Relaxed point defects in SnZr3O8 (P1)

Each is one defect in a periodic cell, named by the atoms that it adds and removes. Nearby atoms may have rearranged, and its site needn't be the most stable one. Unless it was free, the lattice is the bulk crystal's, which may come from another functional.

Zr in place of one O atom (O55Sn7Zr22, charge +3, atomic moments summing to 0.7 μB), loosely relaxed in r2SCAN:
84
Lattice="-6.0023 -5.1906 5.2494 -10.239 4.9525 -0.1631 -3.6513 -0.1109 -10.8389" pbc="T T T"
O -5.736 0.923 -10.231
Zr -10.356 2.498 -9.387
O -8.575 1.397 -8.924
Zr -4.558 0.057 -8.638
O -6.698 -1.157 -8.411
O -11.838 3.707 -8.421
O -11.37 1.205 -7.922
O -9.559 -1.678 -7.684
O -6.14 1.371 -7.703
O -14.724 3.319 -7.647
Zr -13.05 2.127 -7.174
Zr -8.042 -2.911 -7.143
Zr -7.98 2.202 -7.032
Zr -10.852 -0.407 -6.776
O -3.913 0.763 -6.53
O -14.28 0.706 -6.435
Zr -5.905 -0.308 -6.338
O -9.171 0.767 -6.238
O -12.431 -1.622 -5.821
O -12.332 3.546 -5.759
O -7.348 -1.545 -5.588
O -16.871 0.988 -5.475
O -11.957 0.972 -5.296
O -15.151 -1.333 -5.084
O -6.871 1.07 -5.118
O -10.01 -1.318 -4.973
O -9.939 3.839 -4.956
O -4.865 -1.088 -4.775
Sn -18.421 -0.076 -4.745
Sn -13.633 -0.087 -4.655
Sn -3.2 0.009 -4.461
Sn -8.51 -0.084 -4.436
Zr -11.436 -2.36 -4.042
Zr -11.179 2.503 -4.004
Zr -6.072 -2.501 -3.87
O -14.598 1.346 -3.648
O -9.458 1.378 -3.495
O -12.841 -1.206 -3.103
O -12.664 3.829 -3.104
O -7.629 -1.203 -2.959
O -7.136 -3.75 -2.488
O -12.145 1.3 -2.513
O -15.476 -1.779 -2.366
O -10.326 -1.692 -2.364
O -6.94 1.42 -2.409
O -10.252 3.44 -2.251
O -5.2 -1.592 -2.144
Zr -13.87 2.144 -1.771
Zr -8.679 2.261 -1.667
Zr -8.72 -2.762 -1.621
Zr -16.785 -0.477 -1.503
Zr -11.584 -0.348 -1.389
Zr -6.385 -0.202 -1.279
Zr -1.243 -0.214 -1.215
O -15.125 0.726 -1.013
O -9.936 0.857 -0.867
O -4.601 0.933 -0.807
O -13.118 -1.58 -0.43
O -7.926 -1.418 -0.306
O -7.865 3.705 -0.309
O -2.838 -1.392 -0.245
O -12.759 0.947 0.021
O -7.693 -3.968 0.115
O -7.545 1.136 0.162
O -10.676 -1.282 0.328
O -5.592 -1.093 0.524
O -10.711 3.808 0.485
Sn -14.378 -0.172 0.725
Sn -9.137 -0.033 0.846
Sn -3.983 0.016 0.934
Zr -12.024 -2.531 1.285
Zr -11.936 2.328 1.291
Zr -6.8 -2.488 1.413
O -10.262 -3.705 1.657
O -5.091 -3.609 1.826
O -10.193 1.372 1.824
O -13.537 -1.289 2.221
O -8.35 -1.227 2.322
O -12.928 1.269 2.771
O -7.812 -3.732 2.947
O -11.087 -1.611 2.963
Zr -9.559 -2.805 3.491
Zr -12.326 -0.336 3.93
O -5.509 -4.246 4.444

Zr in place of one O atom (O55Sn7Zr22, charge +1, atomic moments summing to 0.8 μB), loosely relaxed in r2SCAN:
84
Lattice="-6.0023 -5.1906 5.2494 -10.239 4.9525 -0.1631 -3.6513 -0.1109 -10.8389" pbc="T T T"
O -5.823 0.972 -10.321
Zr -10.35 2.484 -9.376
O -8.594 1.374 -8.914
Zr -4.645 0.11 -8.692
O -6.698 -1.146 -8.42
O -11.787 3.654 -8.389
O -11.361 1.178 -7.93
O -9.563 -1.688 -7.683
O -6.16 1.403 -7.721
O -14.681 3.269 -7.654
Zr -13.047 2.119 -7.17
Zr -8.035 -2.913 -7.116
Zr -7.94 2.203 -7.026
Zr -10.839 -0.406 -6.773
O -3.938 0.755 -6.478
Zr -5.852 -0.326 -6.387
O -14.283 0.69 -6.422
O -9.173 0.792 -6.242
O -12.419 -1.601 -5.829
O -12.314 3.541 -5.754
O -7.353 -1.556 -5.596
O -16.896 0.966 -5.463
O -11.953 0.982 -5.293
O -15.145 -1.342 -5.07
O -6.853 1.085 -5.128
O -9.988 -1.268 -4.971
O -9.923 3.851 -4.95
O -4.849 -1.109 -4.755
Sn -18.466 -0.094 -4.689
Sn -13.613 -0.106 -4.647
Sn -8.464 -0.063 -4.456
Sn -3.206 0.016 -4.47
Zr -11.365 -2.345 -4.016
Zr -11.169 2.512 -4.012
Zr -6.074 -2.503 -3.896
O -14.587 1.341 -3.653
O -9.448 1.385 -3.506
O -12.831 -1.187 -3.075
O -12.661 3.834 -3.111
O -7.612 -1.208 -2.976
O -7.098 -3.769 -2.494
O -12.132 1.324 -2.51
O -15.441 -1.773 -2.363
O -6.964 1.404 -2.412
O -10.308 -1.605 -2.316
O -10.24 3.453 -2.283
O -5.21 -1.606 -2.136
Zr -13.869 2.152 -1.774
Zr -8.762 -2.823 -1.701
Zr -8.688 2.27 -1.661
Zr -16.764 -0.49 -1.502
Zr -11.603 -0.33 -1.378
Zr -6.424 -0.231 -1.287
Zr -1.242 -0.218 -1.214
O -15.105 0.724 -1.015
O -9.937 0.871 -0.864
O -4.658 0.935 -0.82
O -13.125 -1.564 -0.404
O -7.967 -1.436 -0.333
O -2.88 -1.368 -0.264
O -7.864 3.692 -0.301
O -12.756 0.988 0.035
O -7.676 -3.988 0.106
O -7.547 1.123 0.164
O -10.718 -1.248 0.368
O -10.722 3.768 0.391
O -5.621 -1.095 0.527
Sn -14.36 -0.151 0.739
Sn -9.137 -0.05 0.835
Sn -4.001 0.022 0.913
Zr -12.02 -2.544 1.3
Zr -11.9 2.376 1.321
Zr -6.823 -2.503 1.4
O -10.254 -3.698 1.672
O -5.103 -3.607 1.828
O -10.176 1.352 1.829
O -13.533 -1.292 2.231
O -8.354 -1.242 2.316
O -12.939 1.254 2.778
O -7.816 -3.733 2.933
O -11.095 -1.641 3.005
Zr -9.548 -2.817 3.534
Zr -12.338 -0.341 3.952
O -5.524 -4.237 4.451

Zr in place of one O atom (O55Sn7Zr22, charge +5, atomic moments summing to 0.7 μB), loosely relaxed in r2SCAN:
84
Lattice="-6.0023 -5.1906 5.2494 -10.239 4.9525 -0.1631 -3.6513 -0.1109 -10.8389" pbc="T T T"
O -6.006 1.067 -10.544
Zr -10.248 2.648 -9.248
O -8.644 1.407 -8.898
O -6.796 -1.254 -8.419
O -11.872 3.848 -8.388
O -11.437 1.241 -8.006
O -14.544 3.46 -7.892
O -6.189 1.354 -7.836
O -9.586 -1.731 -7.584
Zr -13.089 2.193 -7.152
Zr -8.027 -2.983 -7.052
Zr -7.859 2.265 -7.084
Zr -15.901 -0.393 -6.787
Zr -10.882 -0.371 -6.793
Zr -5.575 -0.307 -6.742
O -9.203 0.86 -6.442
O -14.346 0.846 -6.258
O -9.288 -4.352 -6.204
O -4.058 0.924 -6.032
O -12.333 -1.562 -5.754
O -7.103 -1.526 -5.844
O -12.289 3.607 -5.738
O -17.165 0.9 -5.373
O -11.929 1.013 -5.35
O -6.747 1.156 -5.264
O -15.006 -1.317 -5.049
O -4.758 -1.255 -4.958
Sn -8.266 -0.109 -4.997
O -9.896 3.841 -4.973
O -9.936 -1.212 -4.88
Sn -18.748 -0.238 -4.617
Sn -13.478 -0.112 -4.564
Sn -3.305 0.021 -4.324
Zr -11.224 -2.62 -4.054
Zr -11.212 2.563 -4.1
Zr -5.97 -2.586 -4.016
O -9.401 1.331 -3.678
O -14.577 1.237 -3.568
O -9.548 -3.778 -3.461
O -7.475 -1.084 -3.268
O -4.514 1.296 -3.28
O -12.719 -1.329 -3.053
O -12.724 3.756 -3.085
O -12.12 1.236 -2.523
O -10.326 3.598 -2.453
O -7.052 -3.698 -2.425
O -15.435 -1.674 -2.377
Zr -9.014 -0.089 -2.356
O -5.107 -1.618 -2.273
O -10.321 -1.622 -2.175
O -7.408 1.279 -1.875
Zr -13.827 2.14 -1.762
Zr -8.762 -3.039 -1.608
Zr -8.895 2.743 -1.457
Zr -16.737 -0.397 -1.436
Zr -6.153 -0.29 -1.316
Zr -11.81 -0.352 -1.24
Zr -1.336 -0.17 -1.193
O -15.105 0.805 -0.887
O -9.979 0.944 -0.901
O -8.022 -1.227 -0.675
O -4.774 1.006 -0.64
O -13.208 -1.546 -0.325
O -2.788 -1.369 -0.21
O -7.713 3.622 -0.115
O -12.75 1 0.109
O -7.724 -3.924 0.175
O -10.39 3.606 0.204
O -10.747 -1.231 0.456
O -5.628 -1.112 0.536
Sn -14.377 -0.152 0.835
Sn -9.156 0.006 1.001
Sn -3.967 0.046 1.027
Zr -11.896 2.525 1.349
Zr -11.982 -2.534 1.376
Zr -6.781 -2.538 1.505
O -5.167 -3.7 1.985
O -10.321 1.323 1.956
O -13.578 -1.325 2.361
O -8.357 -1.311 2.381
O -12.906 1.282 2.84
O -7.936 -3.8 2.881
O -11.112 -1.67 3.094
Zr -9.539 -2.826 3.718

Zr in place of one O atom (O55Sn7Zr22, charge -1, atomic moments summing to 0.7 μB), loosely relaxed in r2SCAN:
84
Lattice="-6.0023 -5.1906 5.2494 -10.239 4.9525 -0.1631 -3.6513 -0.1109 -10.8389" pbc="T T T"
O -6.1 1.06 -10.592
Zr -10.408 2.495 -9.442
Sn -13.43 4.726 -9.136
O -8.675 1.345 -8.927
O -6.789 -1.288 -8.456
O -11.912 3.583 -8.388
O -11.402 1.156 -7.915
O -6.293 1.282 -7.868
O -9.518 -1.639 -7.75
O -14.559 3.437 -7.843
Zr -7.941 -2.921 -7.189
Zr -13.025 2.059 -7.124
Zr -7.983 2.185 -7.037
Zr -10.81 -0.454 -6.761
Zr -16.084 -0.441 -6.773
Zr -5.741 -0.294 -6.619
O -14.36 0.766 -6.338
O -3.957 0.826 -6.265
O -9.349 -4.09 -6.215
O -9.231 0.828 -6.25
O -12.506 -1.542 -5.811
O -7.123 -1.55 -5.76
O -12.305 3.564 -5.785
O -17.05 1.004 -5.525
O -11.959 1.001 -5.293
O -6.698 1.179 -5.315
O -10.113 -1.561 -5.107
O -15.145 -1.323 -5.021
O -9.918 3.864 -4.994
O -4.751 -1.151 -4.915
Sn -13.583 -0.126 -4.641
Zr -8.541 -2.896 -4.442
Sn -3.213 0.047 -4.435
Sn -8.416 0.129 -4.34
Zr -11.518 -2.581 -4.081
Zr -11.2 2.594 -4.013
Zr -5.872 -2.497 -3.908
O -14.513 1.269 -3.574
O -4.294 1.468 -3.492
O -9.53 1.616 -3.503
O -12.812 -1.248 -3.098
O -12.654 3.862 -3.099
O -7.446 -1.533 -2.758
O -7.205 -3.912 -2.593
O -12.098 1.311 -2.499
O -7.079 1.292 -2.483
O -15.501 -1.784 -2.396
O -10.383 -1.766 -2.325
O -10.219 3.607 -2.295
O -5.021 -1.521 -2.196
Zr -13.808 2.165 -1.733
Zr -8.746 2.317 -1.647
Zr -8.747 -2.815 -1.538
Zr -16.757 -0.471 -1.525
Zr -11.576 -0.381 -1.412
Zr -6.447 -0.32 -1.292
Zr -1.186 -0.099 -1.174
O -15.12 0.77 -1.002
O -9.905 0.799 -0.888
O -4.807 0.922 -0.797
O -13.155 -1.525 -0.439
O -7.759 3.533 -0.328
O -7.955 -1.442 -0.205
O -2.774 -1.362 -0.236
O -12.749 1 0.016
O -7.622 -4.002 0.13
O -7.528 1.038 0.206
O -10.589 3.643 0.299
O -10.715 -1.264 0.381
O -5.524 -1.244 0.451
Sn -14.353 -0.162 0.727
Sn -9.151 -0.043 0.896
Sn -4.016 0.003 0.931
Zr -12.018 -2.55 1.324
Zr -11.946 2.434 1.278
Zr -6.821 -2.501 1.445
O -5.159 -3.722 1.888
O -10.196 1.367 1.856
O -13.544 -1.311 2.225
O -8.371 -1.249 2.373
O -12.865 1.209 2.71
O -7.864 -3.721 2.889
O -11.14 -1.668 3.081
Zr -9.596 -2.871 3.626

Sn in place of one O atom (O55Sn8Zr21, charge +2), loosely relaxed in r2SCAN:
84
Lattice="-6.0023 -5.1906 5.2494 -10.239 4.9525 -0.1631 -3.6513 -0.1109 -10.8389" pbc="T T T"
O -6.064 1.075 -10.549
Zr -10.278 2.428 -9.406
O -8.648 1.339 -8.844
Sn -4.135 0.286 -8.694
O -6.802 -1.212 -8.374
O -11.755 3.61 -8.445
O -11.374 1.154 -7.929
O -9.574 -1.71 -7.651
O -14.607 3.48 -7.739
O -6.401 1.472 -7.622
Zr -13 2.142 -7.204
Zr -8.021 -2.911 -7.117
Zr -8.093 2.24 -6.892
Zr -10.878 -0.451 -6.746
Zr -5.885 -0.237 -6.524
O -14.247 0.734 -6.452
O -9.165 -4.335 -6.311
O -9.254 0.747 -6.18
O -12.463 -1.563 -5.797
O -12.306 3.579 -5.789
O -7.327 -1.494 -5.633
O -16.823 1.023 -5.536
O -11.966 1.013 -5.295
O -15.154 -1.299 -5.087
O -6.894 1.046 -5.098
O -9.861 3.777 -5.008
O -10.05 -1.399 -4.924
O -4.879 -1.123 -4.874
Sn -18.203 -0.245 -4.857
Sn -13.624 -0.068 -4.643
Sn -3.239 0.008 -4.464
Sn -8.522 -0.136 -4.45
Zr -11.523 -2.478 -4.022
Zr -11.17 2.512 -4.018
Zr -6.079 -2.451 -3.906
O -14.63 1.35 -3.645
O -9.483 1.334 -3.494
O -4.272 1.413 -3.464
O -12.815 -1.169 -3.11
O -12.665 3.817 -3.124
O -7.659 -1.228 -2.948
O -7.229 -3.768 -2.506
O -12.143 1.316 -2.511
O -15.448 -1.706 -2.413
O -6.973 1.39 -2.419
O -10.365 -1.78 -2.337
O -10.223 3.461 -2.285
O -5.203 -1.573 -2.175
Zr -13.868 2.158 -1.78
Zr -8.702 2.208 -1.703
Zr -8.74 -2.724 -1.536
Zr -16.765 -0.455 -1.517
Zr -11.584 -0.366 -1.404
Zr -6.406 -0.217 -1.266
Zr -1.234 -0.206 -1.219
O -10.001 -4.293 -1.005
O -15.126 0.754 -0.995
O -9.927 0.808 -0.875
O -4.792 0.978 -0.737
O -13.091 -1.556 -0.41
O -7.761 3.631 -0.425
O -7.917 -1.423 -0.263
O -2.866 -1.377 -0.252
O -12.735 0.985 0.025
O -7.661 -3.987 0.146
O -7.58 1.11 0.177
O -10.648 -1.315 0.338
O -10.751 3.861 0.423
O -5.577 -1.139 0.528
Sn -14.342 -0.161 0.728
Sn -9.16 -0.032 0.899
Sn -4.003 0.023 0.961
Zr -11.98 -2.595 1.295
Zr -11.972 2.439 1.284
Zr -6.802 -2.508 1.436
O -10.219 1.417 1.81
O -5.096 -3.657 1.873
O -13.468 -1.286 2.192
O -8.357 -1.256 2.348
O -12.894 1.294 2.759
O -7.798 -3.747 2.932
O -11.032 -1.669 2.994
Zr -9.523 -2.896 3.617
Zr -12.234 -0.34 3.853

Sn in place of one O atom (O55Sn8Zr21, charge +4), loosely relaxed in r2SCAN:
84
Lattice="-6.0023 -5.1906 5.2494 -10.239 4.9525 -0.1631 -3.6513 -0.1109 -10.8389" pbc="T T T"
O -5.945 1.047 -10.477
Zr -10.276 2.464 -9.425
O -8.571 1.392 -8.893
O -11.855 3.779 -8.564
Sn -4.159 0.409 -8.364
O -6.853 -1.285 -8.337
O -11.378 1.264 -7.927
O -6.114 1.217 -7.815
O -14.676 3.511 -7.711
O -9.577 -1.707 -7.646
Zr -13.041 2.147 -7.182
Zr -8.039 -2.929 -7.138
Zr -7.987 2.216 -7.026
Zr -10.854 -0.38 -6.793
Zr -5.96 -0.399 -6.383
O -14.312 0.801 -6.395
O -9.225 -4.324 -6.254
O -9.159 0.765 -6.251
O -12.45 -1.526 -5.837
O -12.328 3.611 -5.828
O -7.38 -1.583 -5.549
O -16.998 0.905 -5.441
O -11.983 1.039 -5.318
O -6.867 1.048 -5.171
O -15.122 -1.315 -5.104
O -10.052 -1.3 -4.977
Sn -18.438 -0.411 -5
O -9.923 3.85 -4.964
O -4.893 -1.194 -4.831
Sn -13.627 -0.044 -4.629
Sn -3.252 -0.003 -4.457
Sn -8.513 -0.099 -4.442
Zr -11.489 -2.394 -4.15
Zr -11.178 2.539 -4.021
Zr -6.155 -2.547 -3.841
O -14.7 1.275 -3.583
O -9.492 1.365 -3.53
O -4.288 1.407 -3.475
O -12.851 -1.267 -3.136
O -12.689 3.803 -3.115
O -7.677 -1.192 -2.919
O -12.186 1.26 -2.552
O -7.326 -3.734 -2.455
O -6.944 1.39 -2.463
O -10.384 -1.79 -2.412
O -15.519 -1.798 -2.345
O -5.216 -1.61 -2.165
O -10.245 3.443 -2.239
Zr -13.868 2.156 -1.768
Zr -8.689 2.182 -1.744
Zr -8.764 -2.621 -1.454
Zr -16.777 -0.409 -1.508
Zr -11.575 -0.37 -1.421
Zr -6.344 -0.192 -1.264
Zr -1.268 -0.195 -1.216
O -10.027 -4.311 -1.021
O -15.143 0.77 -0.969
O -9.917 0.798 -0.887
O -4.7 0.973 -0.744
O -13.069 -1.582 -0.462
O -7.742 3.579 -0.469
O -7.836 -1.375 -0.234
O -2.773 -1.393 -0.216
O -12.722 0.971 0.044
O -7.707 -3.952 0.164
O -10.542 -1.398 0.244
O -7.55 1.126 0.181
O -5.502 -1.142 0.529
O -10.637 3.906 0.507
Sn -14.345 -0.166 0.725
Sn -9.145 -0.013 0.887
Sn -3.94 0.02 0.981
Zr -11.964 -2.576 1.268
Zr -11.96 2.449 1.309
Zr -6.773 -2.488 1.432
O -10.22 1.415 1.829
O -5.1 -3.683 1.909
O -13.458 -1.285 2.167
O -8.326 -1.207 2.341
O -12.871 1.311 2.808
O -7.805 -3.74 2.931
O -11.01 -1.609 2.931
Zr -9.525 -2.854 3.569
Zr -12.238 -0.34 3.869

Sn in place of one O atom (O55Sn8Zr21, charge +6), loosely relaxed in r2SCAN:
84
Lattice="-6.0023 -5.1906 5.2494 -10.239 4.9525 -0.1631 -3.6513 -0.1109 -10.8389" pbc="T T T"
Zr -10.287 2.449 -9.39
O -8.671 1.261 -8.844
O -6.782 -1.302 -8.471
O -11.869 3.658 -8.327
O -11.418 1.213 -7.892
O -14.563 3.407 -7.856
O -9.557 -1.623 -7.788
O -6.25 1.325 -7.825
Zr -7.983 -2.853 -7.546
Zr -13.109 2.127 -7.08
Zr -7.948 2.201 -7.012
Zr -10.786 -0.349 -6.782
Zr -5.653 -0.359 -6.718
O -14.581 0.921 -6.137
O -9.195 0.854 -6.113
O -8.907 -4.08 -6.048
O -7.013 -1.876 -5.816
O -12.311 -1.54 -5.798
O -12.245 3.564 -5.71
O -12.017 -4.101 -5.355
O -12.02 1.002 -5.291
O -15.038 -1.46 -5.179
O -6.773 0.976 -5.223
O -4.6 -1.208 -5.055
O -9.815 3.674 -5.035
O -9.861 -1.312 -4.948
Sn -8.454 -2.672 -4.601
Sn -13.578 -0.181 -4.638
Sn -18.747 -0.51 -4.53
Sn -3.164 0.069 -4.425
Sn -8.403 0.256 -4.286
O -17.254 0.905 -4.177
Zr -11.464 -2.578 -4.011
Zr -5.579 -2.542 -4.021
Zr -11.242 2.533 -3.981
O -14.452 1.198 -3.471
O -9.581 -3.809 -3.382
O -4.286 1.36 -3.37
O -9.654 1.366 -3.324
O -7.643 -1.387 -3.213
O -12.823 -1.308 -3.109
O -12.66 3.866 -3.069
O -7.154 1.23 -2.57
O -15.434 -1.775 -2.439
O -10.397 -1.517 -2.449
O -12.161 1.372 -2.421
O -5.186 -1.62 -2.264
O -10.178 3.59 -2.324
Zr -13.878 2.156 -1.618
Zr -8.743 2.313 -1.615
Zr -16.687 -0.584 -1.418
Zr -11.608 -0.268 -1.385
Zr -9.196 -2.617 -1.343
Zr -6.352 -0.229 -1.302
Zr -1.258 -0.176 -1.244
O -15.17 0.719 -0.951
O -10.192 -4.201 -0.785
O -4.782 0.972 -0.756
O -10.01 0.935 -0.716
O -13.013 -1.591 -0.412
O -7.861 -1.376 -0.357
O -2.723 -1.353 -0.249
O -7.676 -3.948 -0.058
O -12.797 0.988 0.098
O -7.538 1.153 0.142
O -10.44 -1.507 0.166
O -10.571 3.777 0.298
O -5.43 -1.275 0.406
Sn -14.315 -0.267 0.757
Sn -9.105 -0.006 0.898
Sn -3.955 0.028 0.919
Zr -11.896 -2.649 1.255
Zr -6.841 -2.473 1.319
Zr -11.805 2.451 1.305
O -5.22 -3.823 1.85
O -10.222 1.264 1.976
O -13.456 -1.411 2.22
O -8.333 -1.256 2.298
O -12.855 1.2 2.781
O -7.777 -3.723 2.869
O -11.009 -1.639 2.93
Zr -9.475 -2.858 3.641
Zr -12.254 -0.437 3.89
O -13.829 -1.418 4.967

Sn in place of one O atom (O55Sn8Zr21, charge -2), loosely relaxed in r2SCAN:
84
Lattice="-6.0023 -5.1906 5.2494 -10.239 4.9525 -0.1631 -3.6513 -0.1109 -10.8389" pbc="T T T"
O -6.072 1.021 -10.566
Zr -10.307 2.411 -9.352
O -8.595 1.352 -8.885
O -6.816 -1.271 -8.408
O -11.819 3.554 -8.363
O -11.366 1.135 -7.888
O -6.27 1.329 -7.783
O -14.624 3.328 -7.781
O -9.631 -1.759 -7.537
Zr -13.059 2.081 -7.157
Zr -8.018 -2.986 -7.05
Zr -7.947 2.221 -6.958
Zr -16.03 -0.453 -6.847
Zr -10.869 -0.421 -6.685
Zr -5.672 -0.335 -6.683
O -14.247 0.616 -6.455
O -9.193 0.804 -6.257
O -3.978 0.835 -6.232
O -12.479 -1.582 -5.771
O -7.253 -1.33 -5.755
O -12.326 3.554 -5.755
O -16.744 1.018 -5.601
O -12.041 1.038 -5.316
O -6.804 1.142 -5.183
O -15.165 -1.344 -4.994
O -4.882 -1.171 -4.869
O -9.929 3.908 -4.895
O -10.252 -0.921 -4.703
Sn -18.767 -0.665 -4.657
Sn -13.646 -0.085 -4.605
Sn -8.413 -0.011 -4.508
Sn -9.061 -3.124 -4.405
Sn -3.282 -0.015 -4.437
Zr -11.62 -2.548 -4.029
Zr -11.176 2.508 -4.044
Zr -6.213 -2.531 -3.941
O -14.639 1.345 -3.647
O -9.374 1.475 -3.58
O -4.29 1.436 -3.461
O -12.693 3.81 -3.105
O -12.918 -1.191 -3.022
O -7.561 -1.015 -2.942
O -12.16 1.278 -2.561
O -6.982 1.446 -2.359
O -7.035 -3.762 -2.319
O -15.498 -1.828 -2.299
O -10.353 3.303 -2.319
O -10.507 -1.804 -2.162
O -5.199 -1.585 -2.135
Zr -13.886 2.148 -1.802
Zr -8.748 2.239 -1.682
Zr -8.804 -2.833 -1.591
Zr -16.765 -0.464 -1.451
Zr -11.625 -0.353 -1.376
Zr -6.446 -0.239 -1.268
Zr -1.225 -0.23 -1.246
O -15.048 0.691 -1.005
O -9.876 0.734 -0.934
O -4.786 0.934 -0.764
O -13.153 -1.544 -0.366
O -7.966 -1.452 -0.279
O -7.815 3.552 -0.266
O -2.869 -1.41 -0.229
O -12.709 0.998 0.034
O -7.665 -4.03 0.219
O -7.555 1.062 0.239
O -10.63 3.52 0.226
O -10.759 -1.229 0.464
O -5.64 -1.101 0.578
Sn -14.323 -0.11 0.787
Sn -9.156 -0.073 0.887
Sn -3.996 -0.02 0.942
Zr -11.96 2.465 1.344
Zr -12.023 -2.565 1.358
Zr -6.84 -2.515 1.456
O -5.075 -3.527 1.781
O -10.164 1.378 1.822
O -13.56 -1.309 2.262
O -8.388 -1.27 2.376
O -12.902 1.191 2.706
O -7.824 -3.76 2.936
O -11.1 -1.697 3.101
Zr -9.555 -2.893 3.635
O -15.613 0.318 3.933

Sn in place of one O atom (O55Sn8Zr21, charge -4), loosely relaxed in r2SCAN:
84
Lattice="-6.0023 -5.1906 5.2494 -10.239 4.9525 -0.1631 -3.6513 -0.1109 -10.8389" pbc="T T T"
O -6.062 1.05 -10.636
Zr -10.345 2.41 -9.34
O -8.614 1.346 -8.919
O -6.807 -1.27 -8.465
O -11.837 3.568 -8.387
O -11.395 1.14 -7.889
O -6.277 1.277 -7.905
O -14.621 3.3 -7.775
O -9.631 -1.728 -7.54
O -9.518 3.296 -7.499
Zr -13.073 2.099 -7.155
Zr -7.984 -2.951 -7.093
Zr -7.915 2.152 -6.967
Zr -5.614 -0.307 -6.695
Zr -10.891 -0.404 -6.647
O -14.3 0.621 -6.476
O -9.196 0.774 -6.291
O -3.863 0.783 -6.3
O -6.901 -1.612 -5.92
O -12.611 -1.588 -5.794
O -12.308 3.573 -5.773
O -16.814 0.847 -5.486
O -12.129 1.111 -5.351
O -6.658 1.2 -5.364
O -15.205 -1.347 -4.963
O -4.827 -1.108 -4.812
O -9.978 3.993 -4.819
Sn -18.685 -0.501 -4.67
O -10.603 -0.787 -4.642
Sn -13.671 -0.087 -4.621
Sn -9.074 -2.931 -4.461
Sn -3.225 0.025 -4.454
Sn -8.472 -0.05 -4.403
Zr -11.672 -2.52 -4.071
Zr -11.189 2.524 -4.028
Zr -6.187 -2.487 -3.946
O -14.63 1.367 -3.673
O -9.397 1.613 -3.633
O -12.652 3.848 -3.109
O -12.976 -1.215 -3.003
O -12.158 1.245 -2.592
O -7.447 -1.346 -2.525
O -7.012 -3.879 -2.41
O -7.012 1.317 -2.444
O -10.398 3.249 -2.206
O -10.507 -1.843 -2.081
O -5.081 -1.547 -2.122
Zr -13.863 2.151 -1.81
Zr -8.731 2.212 -1.707
Zr -8.689 -2.823 -1.616
Zr -16.742 -0.489 -1.454
Zr -11.642 -0.383 -1.381
Zr -6.448 -0.291 -1.179
Zr -1.203 -0.202 -1.224
O -15.023 0.679 -1.032
O -9.869 0.711 -0.956
O -4.756 0.911 -0.802
O -13.216 -1.536 -0.357
O -7.862 3.519 -0.272
O -2.852 -1.406 -0.246
O -8.036 -1.482 -0.105
O -12.695 1.014 0.024
O -7.602 -4.003 0.186
O -7.556 1.051 0.233
O -10.669 3.698 0.332
O -10.851 -1.156 0.525
O -5.619 -1.104 0.606
Sn -14.316 -0.095 0.785
Sn -9.184 -0.075 0.908
Sn -3.966 0.001 0.92
Zr -12.054 -2.6 1.323
Zr -11.937 2.496 1.326
Zr -6.853 -2.493 1.496
O -10.246 -3.683 1.716
O -5.06 -3.497 1.752
O -10.152 1.413 1.792
O -13.587 -1.335 2.265
O -8.422 -1.246 2.44
O -12.888 1.177 2.703
O -7.813 -3.752 2.908
O -11.171 -1.761 3.131
Zr -9.566 -2.893 3.61
O -15.59 0.341 3.92
Zr -12.413 -0.357 3.995

Sn in place of one O atom (O55Sn8Zr21, charge +3, atomic moments summing to 0.9 μB), loosely relaxed in r2SCAN:
84
Lattice="-6.0023 -5.1906 5.2494 -10.239 4.9525 -0.1631 -3.6513 -0.1109 -10.8389" pbc="T T T"
O -5.982 1.041 -10.471
Zr -10.275 2.443 -9.417
O -8.616 1.359 -8.873
Sn -4.16 0.36 -8.561
O -11.801 3.681 -8.51
O -6.82 -1.241 -8.357
O -11.376 1.208 -7.923
O -9.572 -1.706 -7.65
O -6.285 1.341 -7.697
O -14.651 3.516 -7.736
Zr -13.021 2.15 -7.202
Zr -8.026 -2.919 -7.131
Zr -8.024 2.215 -6.966
Zr -10.865 -0.416 -6.767
Zr -5.93 -0.323 -6.438
O -14.274 0.768 -6.43
O -9.179 -4.338 -6.281
O -9.202 0.754 -6.214
O -12.453 -1.554 -5.818
O -12.32 3.591 -5.814
O -7.354 -1.542 -5.586
O -16.901 0.959 -5.496
O -11.971 1.02 -5.3
O -15.136 -1.31 -5.097
O -6.884 1.043 -5.121
O -9.905 3.824 -4.978
O -10.049 -1.348 -4.947
O -4.883 -1.162 -4.85
Sn -18.32 -0.337 -4.929
Sn -13.624 -0.059 -4.64
Sn -3.246 0.003 -4.469
Sn -8.52 -0.116 -4.44
Zr -11.502 -2.424 -4.071
Zr -11.178 2.527 -4.018
Zr -6.115 -2.506 -3.875
O -14.658 1.314 -3.617
O -9.485 1.355 -3.511
O -4.273 1.422 -3.485
O -12.843 -1.216 -3.111
O -12.677 3.817 -3.122
O -7.665 -1.213 -2.934
O -7.28 -3.762 -2.498
O -12.162 1.294 -2.526
O -15.489 -1.765 -2.376
O -10.375 -1.764 -2.361
O -6.955 1.39 -2.434
O -10.236 3.451 -2.257
O -5.212 -1.596 -2.17
Zr -13.868 2.157 -1.773
Zr -8.696 2.196 -1.722
Zr -8.752 -2.689 -1.511
Zr -16.769 -0.44 -1.517
Zr -11.587 -0.362 -1.403
Zr -6.38 -0.21 -1.266
Zr -1.248 -0.201 -1.213
O -10.018 -4.312 -1.038
O -15.135 0.759 -0.988
O -9.927 0.813 -0.876
O -4.728 0.963 -0.75
O -13.091 -1.573 -0.432
O -7.749 3.601 -0.448
O -7.889 -1.405 -0.255
O -2.808 -1.385 -0.235
O -12.737 0.983 0.036
O -7.686 -3.97 0.147
O -7.561 1.111 0.179
O -10.62 -1.333 0.309
O -5.54 -1.146 0.524
O -10.676 3.899 0.473
Sn -14.348 -0.163 0.726
Sn -9.153 -0.021 0.89
Sn -3.974 0.02 0.97
Zr -11.979 -2.581 1.284
Zr -11.961 2.451 1.29
Zr -6.791 -2.499 1.432
O -10.216 1.425 1.815
O -5.1 -3.668 1.891
O -13.466 -1.28 2.184
O -8.341 -1.23 2.341
O -12.877 1.311 2.779
O -7.797 -3.739 2.942
O -11.024 -1.639 2.966
Zr -9.528 -2.87 3.585
Zr -12.237 -0.333 3.86
